Relaxed structures from a DFT study of the aqueous equilibrium [TaO(OH)3(H2O)2] + C3H7NO3 ⇌ [Ta(C3H6NO3)(OH)4] + 2 H2O; ligand, in any protonation state: L-serinate

They can include metastable forms and fragments. Learned potentials proposed many of the starting structures.

A dissolved species (3 C, 10 H, 1 N, 7 O and 1 Ta atoms, singlet), relaxed in B3LYP-D4 in a continuum of water:
22
pbc="F F F"
Ta -1.457 -0.051 -0.797
N 1.476 -0.911 1.318
C 1.704 0.415 0.659
C 1.668 0.252 -0.861
O 0.416 -0.191 -1.309
C 0.642 1.423 1.142
O -0.559 1.241 0.719
O 0.978 2.348 1.887
H 1.557 -0.84 2.341
H 0.508 -1.295 1.084
H 2.695 0.771 0.964
H 1.918 1.229 -1.312
H 2.447 -0.469 -1.162
O -2.238 -1.278 -2.089
O -1.017 -1.584 0.487
O -3.069 0.368 0.21
O -1.731 1.516 -1.965
H 2.178 -1.594 1.004
H -2.267 -2.234 -1.933
H -1.677 -1.804 1.16
H -3.118 0.869 1.037
H -1.053 1.82 -2.585

A dissolved species (3 C, 8 H, 1 N, 6 O and 1 Ta atoms, singlet), relaxed in B3LYP-D4 in a continuum of water:
19
pbc="F F F"
Ta 0.588 -1.254 -0.117
N -0.129 0.512 1.245
C -0.789 1.369 0.238
C 0.307 1.653 -0.805
O 0.93 0.413 -1.083
C -1.853 0.495 -0.434
O -1.447 -0.725 -0.62
O -2.944 0.932 -0.794
H 0.65 1.01 1.688
H -0.776 0.249 1.994
H -1.223 2.291 0.648
H -0.118 2.093 -1.722
H 1.045 2.357 -0.384
O 2.324 -1.285 0.73
O -0.208 -2.415 1.19
O 0.759 -2.469 -1.594
H 3.022 -0.638 0.547
H -0.946 -2.328 1.81
H 0.808 -2.261 -2.539

A dissolved species (3 C, 8 H, 1 N, 6 O and 1 Ta atoms, singlet), relaxed in B3LYP-D4 in a continuum of water:
19
pbc="F F F"
Ta 0.603 -1.486 0.518
N 1.13 0.757 0.5
C -0.164 1.468 0.397
C -0.731 1.183 -0.992
O -0.762 -0.251 -1.113
C -1.082 0.837 1.452
O -0.827 -0.425 1.649
O -1.982 1.459 2.002
H 1.613 1.017 1.366
H 1.752 1.021 -0.271
H -0.074 2.551 0.555
H -1.743 1.601 -1.096
H -0.071 1.612 -1.76
O 1.62 -2.071 1.833
O 1.845 -1.659 -0.974
O -0.636 -2.956 0.219
H 1.64 -1.272 -1.839
H -1.373 -2.862 -0.404
H -0.757 -0.524 -2.044

A dissolved species (3 C, 10 H, 1 N, 7 O and 1 Ta atoms, singlet), relaxed in B3LYP-D4 in a continuum of water:
22
pbc="F F F"
Ta -0.238 -0.783 -0.769
N -0.387 0.378 1.277
C 0.237 1.665 0.915
C 1.627 1.282 0.382
O 1.446 0.198 -0.51
C -0.606 2.2 -0.24
O -1.032 1.252 -1.017
O -0.818 3.399 -0.419
H -1.345 0.511 1.614
H 0.134 -0.073 2.034
H 0.294 2.384 1.744
H 2.105 2.132 -0.13
H 2.268 0.974 1.226
O 0.479 -2.152 0.971
O 0.649 -2.399 -1.496
O -0.631 -0.582 -2.692
O -1.999 -1.417 -0.259
H 0.842 -2.958 0.563
H -1.056 0.262 -2.91
H 0.698 -2.445 -2.462
H -2.456 -1.378 0.593
H -0.211 -2.453 1.587

A dissolved species with 12 outer waters (3 C, 32 H, 1 N, 18 O and 1 Ta atoms, singlet), relaxed in B3LYP-D4 in a continuum of water:
55
pbc="F F F"
Ta -1.082 0.343 -0.288
N -0.72 2.079 1.242
C -1.233 3.215 0.45
C -0.39 3.219 -0.84
O -0.345 1.88 -1.302
C -2.671 2.855 0.071
O -2.798 1.596 -0.246
O -3.586 3.672 0.031
H 0.276 2.231 1.472
H -1.244 2.003 2.126
H -1.19 4.182 0.97
H -0.831 3.878 -1.604
H 0.628 3.572 -0.611
O 0.664 -0.35 0.064
O -1.911 -0.643 1.214
O -1.7 -0.699 -1.742
H 1.573 0.086 0.082
H -1.517 -0.651 2.1
H -1.213 -1.024 -2.552
O -2.656 2.133 3.515
H -3.305 1.499 3.127
H -2.435 1.761 4.382
O 1.325 -2.285 1.971
H 0.977 -1.594 1.368
H 0.986 -3.126 1.584
O -2.272 -3.334 0.5
H -2.162 -2.386 0.741
H -2.56 -3.318 -0.425
O 2.173 2.662 1.654
H 2.577 1.961 1.093
H 2.544 2.518 2.537
O -4.329 0.303 2.24
H -4.826 0.79 1.565
H -3.561 -0.076 1.755
O 3.107 0.584 0.084
H 3.514 -0.183 0.562
H 3.293 0.436 -0.879
O -0.117 -1.486 -3.712
H 0.542 -1.94 -3.13
H -0.368 -2.12 -4.4
O 1.63 -2.273 -1.781
H 1.721 -3.169 -1.424
H 1.23 -1.738 -1.062
O 3.932 -1.611 1.502
H 4.368 -2.283 0.957
H 3.023 -1.968 1.68
O 1.026 1.117 -3.591
H 0.549 1.449 -2.796
H 0.584 0.268 -3.795
O 0.177 -4.532 0.829
H 0.548 -4.739 -0.042
H -0.71 -4.134 0.644
O 3.303 -0.082 -2.559
H 2.547 0.416 -2.957
H 2.916 -0.962 -2.374

A dissolved species with 12 outer waters (3 C, 32 H, 1 N, 18 O and 1 Ta atoms, singlet), relaxed in B3LYP-D4 in a continuum of water:
55
pbc="F F F"
Ta -1.151 -0.124 -0.075
N -1.496 1.948 0.899
C -2.116 2.674 -0.226
C -1.078 2.612 -1.364
O -0.592 1.282 -1.411
C -3.329 1.842 -0.644
O -3.088 0.56 -0.589
O -4.387 2.329 -1.031
H -0.617 2.405 1.179
H -2.128 1.953 1.717
H -2.404 3.707 0.012
H -1.526 2.9 -2.327
H -0.254 3.31 -1.138
O 0.628 -0.166 0.703
O -1.941 -1.015 1.43
O -1.127 -1.517 -1.406
H 1.322 0.433 0.303
H -1.479 -1.278 2.283
H -0.8 -1.283 -2.316
O 1.27 3.129 1.689
H 1.681 2.672 0.928
H 1.202 2.435 2.374
O 2.386 -1.75 -2.736
H 2.757 -2.327 -3.444
H 1.977 -2.359 -2.073
O 1 -3.357 -0.962
H 1.238 -3.22 -0.02
H 0.184 -2.825 -1.072
O -3.622 2.091 2.943
H -3.999 1.192 2.78
H -3.337 2.076 3.869
O 0.86 0.765 3.323
H 1.742 0.521 3.645
H 0.809 0.389 2.414
O 4.075 0.156 -1.817
H 4.701 -0.238 -1.19
H 3.513 -0.599 -2.134
O 0.093 -0.435 -3.579
H 0.006 0.357 -3.009
H 0.963 -0.835 -3.334
O -4.504 -0.424 2.25
H -4.718 -1.016 2.986
H -3.618 -0.72 1.932
O 2.148 1.597 -0.57
H 2.893 1.125 -1.027
H 1.404 1.608 -1.202
O -0.576 -1.721 3.592
H 0.128 -2.201 3.104
H -0.16 -0.856 3.785
O 1.408 -2.585 1.743
H 2.321 -2.581 2.068
H 1.25 -1.677 1.389
O 3.456 -3.281 -4.778
H 2.772 -3.574 -5.402
H 3.863 -4.104 -4.463

A dissolved species with 12 outer waters (3 C, 34 H, 1 N, 19 O and 1 Ta atoms, singlet), relaxed in B3LYP-D4 in a continuum of water:
58
pbc="F F F"
Ta -1.524 -0.071 -0.266
N 1.61 -0.357 1.705
C 1.792 0.73 0.703
C 1.644 0.168 -0.715
O 0.397 -0.463 -0.899
C 0.734 1.814 0.916
O -0.481 1.415 0.922
O 1.064 3.007 1.007
H 1.654 0.016 2.684
H 0.661 -0.808 1.605
H 2.793 1.158 0.83
H 1.775 0.999 -1.428
H 2.455 -0.56 -0.89
O -2.243 -1.551 -1.227
O -1.025 -1.19 1.387
O -3.108 0.574 0.582
O -1.629 1.301 -1.662
H 2.331 -1.08 1.59
H -1.811 -2.211 -1.844
H -1.044 -2.169 1.359
H -3.258 0.993 1.472
H -1.02 1.424 -2.437
O -1.368 -0.162 3.817
H -1.261 -0.606 2.924
H -1.674 -0.854 4.422
O 0.849 -3.191 -0.705
H 1.803 -3.338 -0.779
H 0.719 -2.21 -0.727
O -1.085 3.974 -0.84
H -0.402 3.843 -0.156
H -1.331 3.058 -1.096
O 1.186 0.759 4.231
H 1.583 0.341 5.01
H 0.252 0.434 4.207
O 3.053 3.882 -0.708
H 2.418 3.556 -0.031
H 3.89 3.44 -0.498
O 2.179 3.233 -3.243
H 2.956 2.872 -3.696
H 2.49 3.43 -2.325
O 0.515 -1.048 -3.607
H 0.47 -0.886 -2.633
H 1.433 -1.308 -3.777
O -3.455 -3.625 0.319
H -3.197 -2.852 -0.222
H -2.605 -3.888 0.726
O -0.982 -3.284 -2.808
H -0.313 -3.509 -2.124
H -0.512 -2.608 -3.344
O -0.038 1.679 -3.818
H 0.764 2.199 -3.574
H 0.265 0.749 -3.905
O -3.364 1.558 3.071
H -2.639 0.996 3.445
H -3.042 2.47 3.141
O -0.822 -4.003 1.269
H -0.112 -3.85 0.598
H -0.388 -4.39 2.043

A dissolved species with 12 outer waters (3 C, 34 H, 1 N, 19 O and 1 Ta atoms, singlet), relaxed in B3LYP-D4 in a continuum of water:
58
pbc="F F F"
Ta -1.189 0.348 -0.847
N 1.998 0.863 1.087
C 1.685 2.062 0.254
C 1.611 1.677 -1.221
O 0.679 0.646 -1.43
C 0.365 2.674 0.764
O -0.725 2.151 0.333
O 0.401 3.61 1.575
H 2.172 1.154 2.067
H 1.186 0.195 1.072
H 2.488 2.795 0.403
H 1.339 2.575 -1.803
H 2.605 1.343 -1.557
O -1.519 -1.275 -1.821
O -0.338 -0.631 0.735
O -2.881 0.483 0.105
O -1.817 1.529 -2.299
H 2.833 0.342 0.721
H -1.668 -2.171 -1.4
H -0.831 -0.708 1.579
H -2.997 1.004 0.935
H -1.263 1.57 -3.117
O 2.124 2.363 3.595
H 1.596 2.018 4.332
H 1.529 2.987 3.136
O 2.103 -1.659 -1.886
H 1.583 -0.833 -1.747
H 1.67 -2.291 -1.272
O -0.236 1.301 -4.557
H -0.028 0.342 -4.43
H 0.609 1.758 -4.431
O -1.923 -3.575 -0.518
H -1.017 -3.591 -0.139
H -2.488 -3.149 0.167
O 3.992 -0.839 0.042
H 3.426 -1.161 -0.696
H 3.893 -1.519 0.746
O -3.498 -2.006 1.196
H -3.413 -1.146 0.718
H -4.45 -2.17 1.278
O -1.882 -0.825 3.078
H -2.548 -1.382 2.612
H -1.616 -1.319 3.867
O 0.104 -1.423 -4.074
H 0.941 -1.602 -3.605
H -0.553 -1.429 -3.34
O -2.978 3.927 -1.664
H -3.68 4.073 -2.316
H -2.575 3.061 -1.921
O 3.583 -2.623 2.158
H 3.499 -3.557 1.911
H 2.735 -2.405 2.577
O -2.72 1.78 2.535
H -1.94 2.201 2.132
H -2.382 0.93 2.895
O 0.719 -3.025 0.163
H 1.303 -3.32 0.878
H 0.382 -2.128 0.443
